Relaxed structures from a DFT study of these cases:
- tricarbonyl(cycloheptatriene)molybdenum adsorbed on bare C54-TiSi2(001)
- the reaction Mo(cht)(CO)3 → Mo(cht)(CO)2* + CO* (Mo(cht)(CO)3 = tricarbonyl(cycloheptatriene)molybdenum) on bare C54-TiSi2(001)
- the reaction Mo(cht)(CO)3 → C10H7MoO3* + H* (by C-H scission; Mo(cht)(CO)3 = tricarbonyl(cycloheptatriene)molybdenum) on bare C54-TiSi2(001)

They can include metastable forms and reference structures, such as a clean host or a free molecule. Learned potentials proposed many of the starting structures, and made any amorphous part.

A slab (C10H8MoO3Si64Ti32), relaxed in r2SCAN+rVV10 with the first 48 atoms held:
118
Lattice="12.5473 0 0 -1.763 12.492 0 0 0 27.5" pbc="T T F"
Si 4.962 0.254 6
Ti 2.242 0.781 6
Si 12.07 1.307 6
Si 9.447 1.816 6
Ti 6.727 2.342 6
Si 4.008 2.869 6
Si 1.384 3.377 6
Ti 11.212 3.904 6
Si 8.493 4.43 6
Si 5.869 4.939 6
Ti 3.15 5.465 6
Si 0.43 5.992 6
Si 10.354 6.5 6
Ti 7.634 7.027 6
Si 4.915 7.553 6
Si 2.292 8.062 6
Ti -0.428 8.588 6
Si 9.4 9.115 6
Si 6.776 9.623 6
Ti 4.057 10.15 6
Si 1.338 10.676 6
Si -1.286 11.184 6
Ti 8.542 11.711 6
Si 5.822 12.238 6
Ti 0 0 8.127
Si 9.828 0.527 8.127
Si 7.204 1.035 8.127
Ti 4.485 1.562 8.127
Si 1.765 2.088 8.127
Si 11.689 2.596 8.127
Ti 8.97 3.123 8.127
Si 6.25 3.65 8.127
Si 3.627 4.158 8.127
Ti 0.907 4.684 8.127
Si 10.735 5.211 8.127
Si 8.112 5.719 8.127
Ti 5.392 6.246 8.127
Si 2.673 6.773 8.127
Si 0.049 7.281 8.127
Ti 9.877 7.808 8.127
Si 7.158 8.334 8.127
Si 4.534 8.842 8.127
Ti 1.814 9.369 8.127
Si -0.905 9.896 8.127
Si 9.019 10.404 8.127
Ti 6.299 10.93 8.127
Si 3.58 11.457 8.127
Si 0.956 11.965 8.127
Ti 11.663 6.255 10.24
Si 0.909 8.307 10.246
Ti 8.075 9.388 10.235
Ti 6.269 0.013 10.317
Si 3.558 0.514 10.253
Si 0.92 1.029 10.265
Si 8.072 2.075 10.255
Si 5.443 2.548 10.291
Ti 2.709 3.112 10.302
Si -0.028 3.684 10.272
Si 9.913 4.166 10.293
Ti 7.169 4.734 10.261
Si 4.493 5.167 10.263
Si 1.855 5.69 10.257
Si 8.937 6.804 10.305
Si 6.305 7.314 10.253
Ti 3.613 7.783 10.339
Si 10.811 8.821 10.253
Si 5.348 9.946 10.29
Si 2.73 10.407 10.25
Ti 0.005 10.909 10.299
Si 9.82 11.456 10.261
Si 7.236 11.962 10.348
Ti 10.78 1.566 10.378
Si 7.79 3.46 12.229
Si 6.658 6.161 12.337
Si 0.533 9.43 12.345
Si 3.052 1.607 12.361
Ti 0.434 2.369 12.414
Ti 5.048 3.785 12.405
Si 2.141 4.495 12.386
Si -0.422 4.977 12.363
Si 4.108 6.225 12.421
Ti 1.402 6.998 12.381
Si 11.171 7.586 12.363
Si 8.574 8.15 12.406
Ti 5.807 8.614 12.391
Si 3.112 9.268 12.36
Ti 10.372 10.12 12.359
Si 7.672 10.58 12.447
Ti 2.151 11.67 12.382
Si -0.589 12.327 12.368
Si 11.227 0.088 12.528
Ti 8.36 0.877 12.5
Si 10.493 3.022 12.494
Ti 9.431 5.516 12.497
Si 4.986 11.174 12.525
Si 5.703 0.882 12.74
C 7.045 2.318 13.472
O 5.615 2.319 13.792
H 7.136 12.473 14.215
C 10.975 0.763 14.346
C 11.624 2.13 14.315
H 0.203 2.03 14.435
Mo 8.765 3.107 14.601
C 9.501 0.82 14.661
C 9.001 5.036 14.668
O 9.314 6.18 14.777
H 11.505 0.073 15.02
H 11.521 4.164 15.041
C 11.111 3.171 15.226
C 8.971 1.151 15.919
C 7.355 3.391 15.962
H 8.009 0.741 16.204
C 10.357 3.041 16.386
O 6.488 3.57 16.698
C 9.886 1.726 16.962
H 10.265 3.921 17.01
H 10.719 1.047 17.195
H 9.34 1.911 17.886

A slab (C10H8MoO3Si64Ti32), relaxed in r2SCAN+rVV10 with the first 48 atoms held:
118
Lattice="12.5473 0 0 -1.763 12.492 0 0 0 27.5" pbc="T T F"
Si 4.962 0.254 6
Ti 2.242 0.781 6
Si 12.07 1.307 6
Si 9.447 1.816 6
Ti 6.727 2.342 6
Si 4.008 2.869 6
Si 1.384 3.377 6
Ti 11.212 3.904 6
Si 8.493 4.43 6
Si 5.869 4.939 6
Ti 3.15 5.465 6
Si 0.43 5.992 6
Si 10.354 6.5 6
Ti 7.634 7.027 6
Si 4.915 7.553 6
Si 2.292 8.062 6
Ti -0.428 8.588 6
Si 9.4 9.115 6
Si 6.776 9.623 6
Ti 4.057 10.15 6
Si 1.338 10.676 6
Si -1.286 11.184 6
Ti 8.542 11.711 6
Si 5.822 12.238 6
Ti 0 0 8.127
Si 9.828 0.527 8.127
Si 7.204 1.035 8.127
Ti 4.485 1.562 8.127
Si 1.765 2.088 8.127
Si 11.689 2.596 8.127
Ti 8.97 3.123 8.127
Si 6.25 3.65 8.127
Si 3.627 4.158 8.127
Ti 0.907 4.684 8.127
Si 10.735 5.211 8.127
Si 8.112 5.719 8.127
Ti 5.392 6.246 8.127
Si 2.673 6.773 8.127
Si 0.049 7.281 8.127
Ti 9.877 7.808 8.127
Si 7.158 8.334 8.127
Si 4.534 8.842 8.127
Ti 1.814 9.369 8.127
Si -0.905 9.896 8.127
Si 9.019 10.404 8.127
Ti 6.299 10.93 8.127
Si 3.58 11.457 8.127
Si 0.956 11.965 8.127
Si 3.549 0.544 10.241
Ti 11.654 6.257 10.243
Ti 8.101 9.38 10.248
Si 9.869 11.438 10.242
Si 0.901 1.057 10.262
Ti 10.759 1.587 10.337
Si 8.059 2.117 10.3
Si 5.402 2.558 10.297
Ti 2.681 3.13 10.314
Si -0.056 3.718 10.271
Si 9.87 4.22 10.257
Ti 7.174 4.697 10.283
Si 4.48 5.197 10.267
Si 1.831 5.705 10.255
Si 8.91 6.819 10.29
Si 6.326 7.281 10.286
Ti 3.58 7.811 10.349
Si 0.898 8.318 10.251
Si 10.81 8.803 10.281
Si 5.375 9.887 10.291
Si 2.784 10.384 10.336
Ti 0.007 10.924 10.317
Si 7.265 11.93 10.286
Ti 4.539 12.459 10.264
Si 6.113 1.31 12.339
Si 11.27 0.042 12.375
Ti 8.655 0.789 12.395
Ti 0.29 2.359 12.358
Si 10.157 3.096 12.387
Ti 4.873 3.837 12.436
Si 2.001 4.494 12.359
Si -0.538 5.013 12.437
Ti 9.331 5.538 12.423
Si 6.608 6.003 12.401
Si 4.072 6.31 12.364
Ti 1.369 6.997 12.378
Si 11.195 7.455 12.447
Si 8.595 8.187 12.425
Si 0.445 9.402 12.364
Ti 10.401 10.13 12.372
Si 7.638 10.673 12.419
Ti 2.226 11.873 12.389
Si -0.545 12.401 12.381
Si 2.94 1.748 12.453
Si 7.627 3.363 12.469
Ti 5.865 8.625 12.544
Si 2.881 9.222 12.522
Si 5.056 11.301 12.497
C 4.669 1.064 13.472
C 4.286 9.892 13.646
O 3.961 2.363 13.757
O 5.096 8.936 14.237
Mo 3.872 12.02 14.743
C 2.087 11.185 14.943
H 7.843 1.784 15.277
O 1.097 10.729 15.35
H 6.999 12.105 15.404
C 7.212 1.03 15.741
H 5.629 2.432 15.693
C 5.999 12.217 15.815
H 5.912 10.115 16.006
C 5.901 1.451 16.071
C 5.388 11.027 16.266
C 4.882 0.677 16.627
H 3.901 1.137 16.652
C 4.085 10.904 16.759
H 3.727 9.888 16.881
C 3.368 11.988 17.536
H 2.407 11.597 17.868
H 3.93 12.281 18.432

A slab (C10H8MoO3Si64Ti32), relaxed in r2SCAN+rVV10 with the first 48 atoms held:
118
Lattice="12.5473 0 0 -1.763 12.492 0 0 0 27.5" pbc="T T F"
Si 4.962 0.254 6
Ti 2.242 0.781 6
Si 12.07 1.307 6
Si 9.447 1.816 6
Ti 6.727 2.342 6
Si 4.008 2.869 6
Si 1.384 3.377 6
Ti 11.212 3.904 6
Si 8.493 4.43 6
Si 5.869 4.939 6
Ti 3.15 5.465 6
Si 0.43 5.992 6
Si 10.354 6.5 6
Ti 7.634 7.027 6
Si 4.915 7.553 6
Si 2.292 8.062 6
Ti -0.428 8.588 6
Si 9.4 9.115 6
Si 6.776 9.623 6
Ti 4.057 10.15 6
Si 1.338 10.676 6
Si -1.286 11.184 6
Ti 8.542 11.711 6
Si 5.822 12.238 6
Ti 0 0 8.127
Si 9.828 0.527 8.127
Si 7.204 1.035 8.127
Ti 4.485 1.562 8.127
Si 1.765 2.088 8.127
Si 11.689 2.596 8.127
Ti 8.97 3.123 8.127
Si 6.25 3.65 8.127
Si 3.627 4.158 8.127
Ti 0.907 4.684 8.127
Si 10.735 5.211 8.127
Si 8.112 5.719 8.127
Ti 5.392 6.246 8.127
Si 2.673 6.773 8.127
Si 0.049 7.281 8.127
Ti 9.877 7.808 8.127
Si 7.158 8.334 8.127
Si 4.534 8.842 8.127
Ti 1.814 9.369 8.127
Si -0.905 9.896 8.127
Si 9.019 10.404 8.127
Ti 6.299 10.93 8.127
Si 3.58 11.457 8.127
Si 0.956 11.965 8.127
Ti 6.276 0.012 10.238
Si 8.061 2.055 10.244
Si 9.862 4.182 10.246
Ti 11.643 6.251 10.234
Si 6.297 7.329 10.245
Ti 8.081 9.377 10.236
Si 2.699 10.455 10.234
Si 9.874 11.415 10.249
Si 3.525 0.57 10.288
Si 0.914 1.063 10.289
Ti 10.75 1.555 10.327
Si 5.436 2.567 10.293
Ti 2.722 3.12 10.287
Si -0.046 3.683 10.303
Ti 7.184 4.699 10.335
Si 4.464 5.192 10.32
Si 1.853 5.718 10.29
Si 8.933 6.831 10.281
Si 0.89 8.303 10.293
Si 10.835 8.802 10.286
Si 5.355 9.957 10.281
Ti 0.023 10.929 10.285
Si 7.251 11.921 10.284
Ti 3.611 7.809 10.388
Si 7.715 3.161 12.34
Si 3.168 9.407 12.318
Si 11.285 0.01 12.369
Ti 8.604 0.748 12.375
Si 5.81 1.227 12.41
Si 10.228 3.087 12.362
Si 1.967 4.338 12.358
Si -0.492 5.048 12.418
Ti 9.367 5.51 12.363
Si 6.772 6.285 12.365
Si 11.237 7.491 12.421
Si 8.565 8.193 12.445
Ti 5.819 8.677 12.366
Si 0.583 9.529 12.368
Ti 10.418 10.109 12.406
Si 7.706 10.593 12.442
Ti 2.194 11.752 12.393
Si -0.446 12.351 12.364
Ti 0.31 2.333 12.542
Ti 5.065 3.909 12.476
Si 4.296 6.378 12.494
Ti 1.399 6.971 12.523
Si 4.964 11.33 12.458
Si 3.153 1.851 12.568
C 2.009 2.897 13.785
H 6.179 4.331 14.219
O 0.951 2.399 14.398
O 2.06 7.897 14.548
Mo 3.064 4.977 14.592
C 2.605 6.827 14.586
H 6.199 2.07 14.84
C 5.296 4.036 14.835
C 1.217 5.015 15.346
C 5.612 2.69 15.522
H 5.547 6.084 15.647
C 4.994 5.152 15.715
O 0.196 5.063 15.863
H 4.518 0.824 15.963
C 4.46 1.905 16.026
H 6.284 2.917 16.364
C 3.365 2.473 16.55
C 3.994 5.013 16.691
H 2.542 1.833 16.848
C 3.117 3.887 16.755
H 3.755 5.872 17.308
H 2.25 4.068 17.382

A slab (C10H8MoO3Si64Ti32), relaxed in r2SCAN+rVV10 with the first 48 atoms held:
118
Lattice="12.5473 0 0 -1.763 12.492 0 0 0 27.5" pbc="T T F"
Si 4.962 0.254 6
Ti 2.242 0.781 6
Si 12.07 1.307 6
Si 9.447 1.816 6
Ti 6.727 2.342 6
Si 4.008 2.869 6
Si 1.384 3.377 6
Ti 11.212 3.904 6
Si 8.493 4.43 6
Si 5.869 4.939 6
Ti 3.15 5.465 6
Si 0.43 5.992 6
Si 10.354 6.5 6
Ti 7.634 7.027 6
Si 4.915 7.553 6
Si 2.292 8.062 6
Ti -0.428 8.588 6
Si 9.4 9.115 6
Si 6.776 9.623 6
Ti 4.057 10.15 6
Si 1.338 10.676 6
Si -1.286 11.184 6
Ti 8.542 11.711 6
Si 5.822 12.238 6
Ti 0 0 8.127
Si 9.828 0.527 8.127
Si 7.204 1.035 8.127
Ti 4.485 1.562 8.127
Si 1.765 2.088 8.127
Si 11.689 2.596 8.127
Ti 8.97 3.123 8.127
Si 6.25 3.65 8.127
Si 3.627 4.158 8.127
Ti 0.907 4.684 8.127
Si 10.735 5.211 8.127
Si 8.112 5.719 8.127
Ti 5.392 6.246 8.127
Si 2.673 6.773 8.127
Si 0.049 7.281 8.127
Ti 9.877 7.808 8.127
Si 7.158 8.334 8.127
Si 4.534 8.842 8.127
Ti 1.814 9.369 8.127
Si -0.905 9.896 8.127
Si 9.019 10.404 8.127
Ti 6.299 10.93 8.127
Si 3.58 11.457 8.127
Si 0.956 11.965 8.127
Si 8.039 2.076 10.237
Ti 2.709 3.147 10.222
Si 9.896 4.132 10.25
Si 8.941 6.761 10.249
Si 5.351 9.909 10.237
Si 7.245 11.952 10.249
Ti 6.276 0.015 10.298
Si 3.552 0.563 10.317
Si 0.924 1.067 10.262
Ti 10.756 1.539 10.339
Si 5.415 2.598 10.274
Si -0.023 3.667 10.265
Ti 7.177 4.679 10.311
Si 4.433 5.236 10.27
Si 1.842 5.708 10.303
Ti 11.665 6.225 10.256
Si 6.304 7.284 10.251
Ti 3.62 7.819 10.268
Si 0.905 8.338 10.285
Si 10.853 8.794 10.319
Ti 8.067 9.358 10.3
Si 2.748 10.416 10.306
Ti 0.028 10.929 10.322
Si 9.896 11.457 10.376
Si 10.185 2.958 12.345
Si 4.968 11.067 12.346
Ti 8.467 0.751 12.364
Si 5.683 1.407 12.415
Si 3.149 1.939 12.406
Si 7.603 3.179 12.356
Ti 4.937 3.941 12.403
Si 2.225 4.375 12.408
Si -0.468 4.845 12.365
Ti 9.299 5.386 12.365
Si 6.601 6.11 12.379
Si 4.074 6.486 12.385
Si 10.889 7.405 12.376
Si 8.479 7.888 12.365
Ti 5.827 8.607 12.366
Si 3.092 9.153 12.395
Si 7.532 10.779 12.357
Si -0.247 12.476 12.418
Si 11.114 0.047 12.532
Ti 0.454 2.359 12.491
Si 0.554 9.731 12.491
Ti 10.377 10.024 12.508
Ti 2.28 11.728 12.498
Ti 1.336 7.039 12.559
C -0.258 8.208 13.297
C 0.063 0.503 13.697
O 0.002 1.758 14.246
O 0.448 7.53 14.241
Mo -0.272 11.375 14.609
O 9.606 9.738 14.741
C 10.609 10.379 14.699
H 2.918 11.595 14.782
H 2.023 9.41 15.125
H 3.611 1.16 15.204
C 1.957 11.536 15.318
C 3.112 0.289 15.615
C 1.511 10.214 15.646
H 1.439 1.508 16.059
C 1.844 0.513 16.204
H 0.12 8.826 16.355
C 0.39 9.875 16.379
C -0.757 12.027 16.758
H 10.788 12.356 17.006
C -0.261 10.761 17.415
H -1.111 10.23 17.842
H 0.434 10.977 18.237

A slab (C10H8MoO3Si64Ti32), relaxed in r2SCAN+rVV10 with the first 48 atoms held:
118
Lattice="12.5473 0 0 -1.763 12.492 0 0 0 27.5" pbc="T T F"
Si 4.962 0.254 6
Ti 2.242 0.781 6
Si 12.07 1.307 6
Si 9.447 1.816 6
Ti 6.727 2.342 6
Si 4.008 2.869 6
Si 1.384 3.377 6
Ti 11.212 3.904 6
Si 8.493 4.43 6
Si 5.869 4.939 6
Ti 3.15 5.465 6
Si 0.43 5.992 6
Si 10.354 6.5 6
Ti 7.634 7.027 6
Si 4.915 7.553 6
Si 2.292 8.062 6
Ti -0.428 8.588 6
Si 9.4 9.115 6
Si 6.776 9.623 6
Ti 4.057 10.15 6
Si 1.338 10.676 6
Si -1.286 11.184 6
Ti 8.542 11.711 6
Si 5.822 12.238 6
Ti 0 0 8.127
Si 9.828 0.527 8.127
Si 7.204 1.035 8.127
Ti 4.485 1.562 8.127
Si 1.765 2.088 8.127
Si 11.689 2.596 8.127
Ti 8.97 3.123 8.127
Si 6.25 3.65 8.127
Si 3.627 4.158 8.127
Ti 0.907 4.684 8.127
Si 10.735 5.211 8.127
Si 8.112 5.719 8.127
Ti 5.392 6.246 8.127
Si 2.673 6.773 8.127
Si 0.049 7.281 8.127
Ti 9.877 7.808 8.127
Si 7.158 8.334 8.127
Si 4.534 8.842 8.127
Ti 1.814 9.369 8.127
Si -0.905 9.896 8.127
Si 9.019 10.404 8.127
Ti 6.299 10.93 8.127
Si 3.58 11.457 8.127
Si 0.956 11.965 8.127
Ti 6.293 0.01 10.237
Si 8.053 2.048 10.247
Si 6.288 7.32 10.25
Ti 8.071 9.374 10.24
Si 3.567 0.52 10.272
Si 0.956 1.033 10.255
Ti 10.744 1.543 10.285
Si 5.461 2.561 10.305
Ti 2.698 3.132 10.279
Si -0.009 3.675 10.335
Si 9.907 4.133 10.282
Ti 7.209 4.692 10.345
Si 4.517 5.172 10.265
Si 1.831 5.707 10.276
Ti 11.652 6.238 10.317
Si 8.93 6.827 10.277
Ti 3.602 7.843 10.321
Si 0.915 8.321 10.273
Si 10.797 8.825 10.255
Si 5.327 9.957 10.289
Si 2.716 10.463 10.281
Ti 0.01 10.914 10.317
Si 9.833 11.447 10.255
Si 7.232 11.927 10.291
Si 3.335 1.928 12.327
Si 4.11 6.339 12.33
Si -0.759 12.276 12.323
Si 11.132 0.089 12.403
Ti 8.549 0.73 12.415
Ti 0.47 2.252 12.423
Si 10.266 2.93 12.438
Si 7.75 3.163 12.361
Ti 9.322 5.466 12.355
Si 6.661 6.248 12.381
Si 11.037 7.612 12.366
Si 8.45 8.134 12.444
Ti 5.754 8.646 12.39
Si 3.018 9.325 12.389
Si 0.454 9.416 12.389
Ti 10.304 10.11 12.374
Si 7.614 10.555 12.442
Si 4.909 11.279 12.436
Si 5.845 1.216 12.457
Ti 5.032 3.897 12.499
Si 2.343 4.352 12.478
Si -0.606 4.761 12.509
Ti 1.429 6.925 12.489
Ti 2.126 11.848 12.575
C 2.267 0.789 13.393
C 0.93 5.055 13.612
O 1.081 6.277 14.25
O 1.212 12.376 14.199
C 3.615 3.553 14.424
O 4.776 3.871 14.616
Mo 1.722 3.076 14.71
H 11.953 1.145 15.677
H 11.312 3.406 15.743
H 1.6 0.283 15.887
C 0.165 1.845 16.011
C -0.222 3.194 16.07
H 0.143 5.282 16.052
C 1.465 1.304 16.221
C 0.592 4.334 16.322
H 3.54 1.424 16.487
C 2.621 1.993 16.576
C 1.945 4.366 16.645
H 2.41 5.345 16.605
C 2.668 3.269 17.387
H 3.71 3.559 17.518
H 2.242 3.118 18.388

A slab (C10H8MoO3Si64Ti32), relaxed in r2SCAN+rVV10 with the first 48 atoms held:
118
Lattice="12.5473 0 0 -1.763 12.492 0 0 0 27.5" pbc="T T F"
Si 4.962 0.254 6
Ti 2.242 0.781 6
Si 12.07 1.307 6
Si 9.447 1.816 6
Ti 6.727 2.342 6
Si 4.008 2.869 6
Si 1.384 3.377 6
Ti 11.212 3.904 6
Si 8.493 4.43 6
Si 5.869 4.939 6
Ti 3.15 5.465 6
Si 0.43 5.992 6
Si 10.354 6.5 6
Ti 7.634 7.027 6
Si 4.915 7.553 6
Si 2.292 8.062 6
Ti -0.428 8.588 6
Si 9.4 9.115 6
Si 6.776 9.623 6
Ti 4.057 10.15 6
Si 1.338 10.676 6
Si -1.286 11.184 6
Ti 8.542 11.711 6
Si 5.822 12.238 6
Ti 0 0 8.127
Si 9.828 0.527 8.127
Si 7.204 1.035 8.127
Ti 4.485 1.562 8.127
Si 1.765 2.088 8.127
Si 11.689 2.596 8.127
Ti 8.97 3.123 8.127
Si 6.25 3.65 8.127
Si 3.627 4.158 8.127
Ti 0.907 4.684 8.127
Si 10.735 5.211 8.127
Si 8.112 5.719 8.127
Ti 5.392 6.246 8.127
Si 2.673 6.773 8.127
Si 0.049 7.281 8.127
Ti 9.877 7.808 8.127
Si 7.158 8.334 8.127
Si 4.534 8.842 8.127
Ti 1.814 9.369 8.127
Si -0.905 9.896 8.127
Si 9.019 10.404 8.127
Ti 6.299 10.93 8.127
Si 3.58 11.457 8.127
Si 0.956 11.965 8.127
Si 3.591 0.491 10.247
Si -0.008 3.665 10.234
Si 1.834 5.728 10.242
Si 10.802 8.865 10.247
Ti 8.079 9.399 10.244
Si 9.841 11.454 10.245
Si 0.933 1.003 10.256
Ti 10.766 1.572 10.292
Si 8.024 2.094 10.332
Si 5.432 2.551 10.32
Ti 2.7 3.093 10.338
Si 9.864 4.201 10.275
Ti 7.136 4.691 10.328
Si 4.439 5.245 10.28
Ti 11.659 6.261 10.308
Si 8.913 6.815 10.331
Si 6.355 7.271 10.304
Ti 3.612 7.79 10.255
Si 0.883 8.322 10.255
Si 5.369 9.913 10.293
Si 2.788 10.337 10.261
Ti 0.053 10.914 10.293
Si 7.239 11.966 10.319
Ti 4.523 12.474 10.268
Si 11.301 0.142 12.341
Ti 0.437 2.321 12.315
Si 10.285 3.024 12.349
Si 2.139 4.569 12.327
Ti 2.218 11.598 12.327
Ti 4.89 3.93 12.418
Si -0.368 4.778 12.351
Ti 1.324 6.998 12.381
Si 11.15 7.761 12.355
Si 8.507 8.199 12.446
Ti 5.9 8.631 12.436
Si 3.18 9.021 12.424
Si 0.532 9.47 12.361
Ti 10.365 10.178 12.396
Si 7.664 10.676 12.418
Si -0.513 12.299 12.44
Ti 8.598 0.839 12.532
Si 3.082 1.543 12.479
Ti 9.516 5.539 12.529
Si 4.102 6.604 12.486
Si 4.974 11.131 12.457
Si 5.838 0.89 12.592
Si 7.795 3.513 12.559
Si 6.648 6.044 12.587
C 5.392 2.343 13.672
O 3.967 2.537 13.692
C 7.844 5.112 13.83
O 8.963 5.642 14.369
O 8.54 1.139 14.705
C 7.874 2.139 14.686
Mo 6.621 3.601 14.884
H 3.732 4.505 15.741
H 5.241 6.308 15.799
H 4.217 2.232 16.099
C 4.719 4.289 16.137
C 5.617 5.367 16.185
H 7.561 6.21 16.18
C 4.984 2.921 16.431
C 7.009 5.334 16.501
H 6.259 1.298 16.822
C 6.198 2.38 16.852
C 7.769 4.278 16.963
H 8.842 4.427 16.96
C 7.215 3.094 17.712
H 8.028 2.404 17.932
H 6.778 3.397 18.672

A slab (C10H8MoO3Si64Ti32), relaxed in r2SCAN+rVV10 with the first 48 atoms held:
118
Lattice="12.5473 0 0 -1.763 12.492 0 0 0 27.5" pbc="T T F"
Si 4.962 0.254 6
Ti 2.242 0.781 6
Si 12.07 1.307 6
Si 9.447 1.816 6
Ti 6.727 2.342 6
Si 4.008 2.869 6
Si 1.384 3.377 6
Ti 11.212 3.904 6
Si 8.493 4.43 6
Si 5.869 4.939 6
Ti 3.15 5.465 6
Si 0.43 5.992 6
Si 10.354 6.5 6
Ti 7.634 7.027 6
Si 4.915 7.553 6
Si 2.292 8.062 6
Ti -0.428 8.588 6
Si 9.4 9.115 6
Si 6.776 9.623 6
Ti 4.057 10.15 6
Si 1.338 10.676 6
Si -1.286 11.184 6
Ti 8.542 11.711 6
Si 5.822 12.238 6
Ti 0 0 8.127
Si 9.828 0.527 8.127
Si 7.204 1.035 8.127
Ti 4.485 1.562 8.127
Si 1.765 2.088 8.127
Si 11.689 2.596 8.127
Ti 8.97 3.123 8.127
Si 6.25 3.65 8.127
Si 3.627 4.158 8.127
Ti 0.907 4.684 8.127
Si 10.735 5.211 8.127
Si 8.112 5.719 8.127
Ti 5.392 6.246 8.127
Si 2.673 6.773 8.127
Si 0.049 7.281 8.127
Ti 9.877 7.808 8.127
Si 7.158 8.334 8.127
Si 4.534 8.842 8.127
Ti 1.814 9.369 8.127
Si -0.905 9.896 8.127
Si 9.019 10.404 8.127
Ti 6.299 10.93 8.127
Si 3.58 11.457 8.127
Si 0.956 11.965 8.127
Si 3.572 0.528 10.237
Si 0.923 1.02 10.248
Si -0.035 3.668 10.238
Ti 7.187 4.696 10.247
Ti 8.091 9.381 10.232
Si 9.844 11.463 10.24
Ti 4.546 12.455 10.246
Ti 10.772 1.589 10.325
Si 5.407 2.583 10.27
Ti 2.678 3.121 10.332
Si 9.859 4.203 10.258
Si 4.48 5.198 10.265
Si 1.824 5.705 10.257
Ti 11.649 6.258 10.321
Si 8.917 6.827 10.289
Si 6.332 7.259 10.296
Si 0.876 8.357 10.271
Si 10.798 8.857 10.255
Si 5.385 9.853 10.278
Si 2.803 10.374 10.335
Ti 0.016 10.926 10.288
Si 7.262 11.977 10.34
Si 8.066 2.104 10.363
Ti 3.567 7.806 10.354
Si 11.239 0.11 12.324
Si 6.12 1.39 12.26
Ti 0.401 2.327 12.317
Si 2.984 1.689 12.446
Si 10.146 2.979 12.437
Ti 4.876 3.821 12.437
Si 2.044 4.541 12.378
Si -0.467 4.767 12.394
Ti 9.371 5.507 12.386
Si 6.642 5.922 12.423
Si 4.079 6.309 12.36
Ti 1.318 7.014 12.358
Si 11.1 7.69 12.378
Si 8.554 8.173 12.419
Si 0.444 9.501 12.407
Ti 10.36 10.186 12.393
Si 7.641 10.605 12.409
Si 5.053 11.179 12.417
Ti 2.299 11.866 12.365
Si -0.485 12.337 12.375
Si 7.579 3.545 12.489
Ti 5.873 8.607 12.556
Si 2.863 9.222 12.567
Ti 8.581 0.813 12.779
C 4.71 1.047 13.439
H 9.814 2.06 13.712
C 4.3 9.848 13.68
O 3.999 2.333 13.751
O 5.11 8.896 14.263
Mo 4.174 12.104 14.63
H 7.371 11.824 14.695
C 7.806 1 14.825
H 6.38 2.577 14.929
C 2.356 11.474 15.169
C 6.479 12.188 15.215
C 6.696 1.662 15.426
O 1.344 11.146 15.62
H 6.264 10.178 15.845
C 5.878 11.179 16.004
C 5.803 1.178 16.387
H 4.918 1.788 16.54
C 4.697 11.318 16.741
H 4.275 10.401 17.137
C 6.085 0.121 17.428
H 3.415 12.454 18.01
H 6.87 0.437 18.127

A slab (C10H8MoO3Si64Ti32), relaxed in r2SCAN+rVV10 with the first 48 atoms held:
118
Lattice="12.5473 0 0 -1.763 12.492 0 0 0 27.5" pbc="T T F"
Si 4.962 0.254 6
Ti 2.242 0.781 6
Si 12.07 1.307 6
Si 9.447 1.816 6
Ti 6.727 2.342 6
Si 4.008 2.869 6
Si 1.384 3.377 6
Ti 11.212 3.904 6
Si 8.493 4.43 6
Si 5.869 4.939 6
Ti 3.15 5.465 6
Si 0.43 5.992 6
Si 10.354 6.5 6
Ti 7.634 7.027 6
Si 4.915 7.553 6
Si 2.292 8.062 6
Ti -0.428 8.588 6
Si 9.4 9.115 6
Si 6.776 9.623 6
Ti 4.057 10.15 6
Si 1.338 10.676 6
Si -1.286 11.184 6
Ti 8.542 11.711 6
Si 5.822 12.238 6
Ti 0 0 8.127
Si 9.828 0.527 8.127
Si 7.204 1.035 8.127
Ti 4.485 1.562 8.127
Si 1.765 2.088 8.127
Si 11.689 2.596 8.127
Ti 8.97 3.123 8.127
Si 6.25 3.65 8.127
Si 3.627 4.158 8.127
Ti 0.907 4.684 8.127
Si 10.735 5.211 8.127
Si 8.112 5.719 8.127
Ti 5.392 6.246 8.127
Si 2.673 6.773 8.127
Si 0.049 7.281 8.127
Ti 9.877 7.808 8.127
Si 7.158 8.334 8.127
Si 4.534 8.842 8.127
Ti 1.815 9.369 8.127
Si -0.905 9.896 8.127
Si 9.019 10.404 8.127
Ti 6.299 10.931 8.127
Si 3.58 11.457 8.127
Si 0.956 11.965 8.127
Si 3.588 0.477 10.233
Si 5.402 2.596 10.243
Si 6.319 7.31 10.245
Ti 3.605 7.824 10.232
Si 10.802 8.867 10.248
Si 5.366 9.881 10.246
Ti 0.047 10.909 10.237
Si 0.938 0.987 10.322
Ti 10.766 1.548 10.292
Si 8.047 2.049 10.273
Ti 2.718 3.118 10.327
Si -0.002 3.602 10.281
Si 9.904 4.149 10.324
Ti 7.154 4.694 10.327
Si 4.448 5.281 10.275
Si 1.822 5.785 10.262
Ti 11.656 6.257 10.32
Si 8.947 6.782 10.305
Si 0.861 8.348 10.319
Ti 8.077 9.386 10.266
Si 2.766 10.356 10.277
Si 9.843 11.455 10.26
Si 7.231 11.981 10.311
Ti 4.5 12.485 10.306
Si 11.394 0.181 12.344
Si 3.172 1.557 12.33
Ti 4.897 3.942 12.323
Si 2.243 4.64 12.332
Si -0.284 4.838 12.328
Si 6.586 6.154 12.347
Si 11.049 7.712 12.323
Si 5.048 11.05 12.337
Si 5.695 1.466 12.355
Si 10.188 2.852 12.397
Si 7.627 3.192 12.357
Si 4.003 6.598 12.44
Si 8.478 8.027 12.394
Ti 5.852 8.614 12.407
Si 3.121 9.02 12.422
Si 0.464 9.666 12.428
Ti 10.31 10.16 12.413
Si 7.632 10.747 12.403
Ti 2.328 11.651 12.382
Ti 8.477 0.786 12.538
Ti 0.573 2.318 12.494
Ti 9.363 5.472 12.496
Ti 1.295 7.043 12.549
Si -0.329 12.1 12.454
Mo 11.27 3.939 14.466
O 0.539 6.485 14.581
H 7.351 0.57 14.716
O 1.333 2.106 14.679
C 0.365 2.799 14.674
C 9.682 5.129 14.684
C -0.183 5.525 14.654
O 8.793 5.923 14.682
H 9.638 0.03 14.759
C 8.041 1.381 14.977
C 9.377 1.048 15.056
H 6.394 2.737 15.177
C 7.423 2.578 15.494
H 11.406 1.223 15.566
C 10.477 1.783 15.602
C 7.933 3.477 16.358
C 10.478 2.908 16.459
H 7.281 4.304 16.623
H 11.352 2.976 17.1
C 9.229 3.453 17.113
H 9.438 4.465 17.469
H 9.059 2.86 18.027
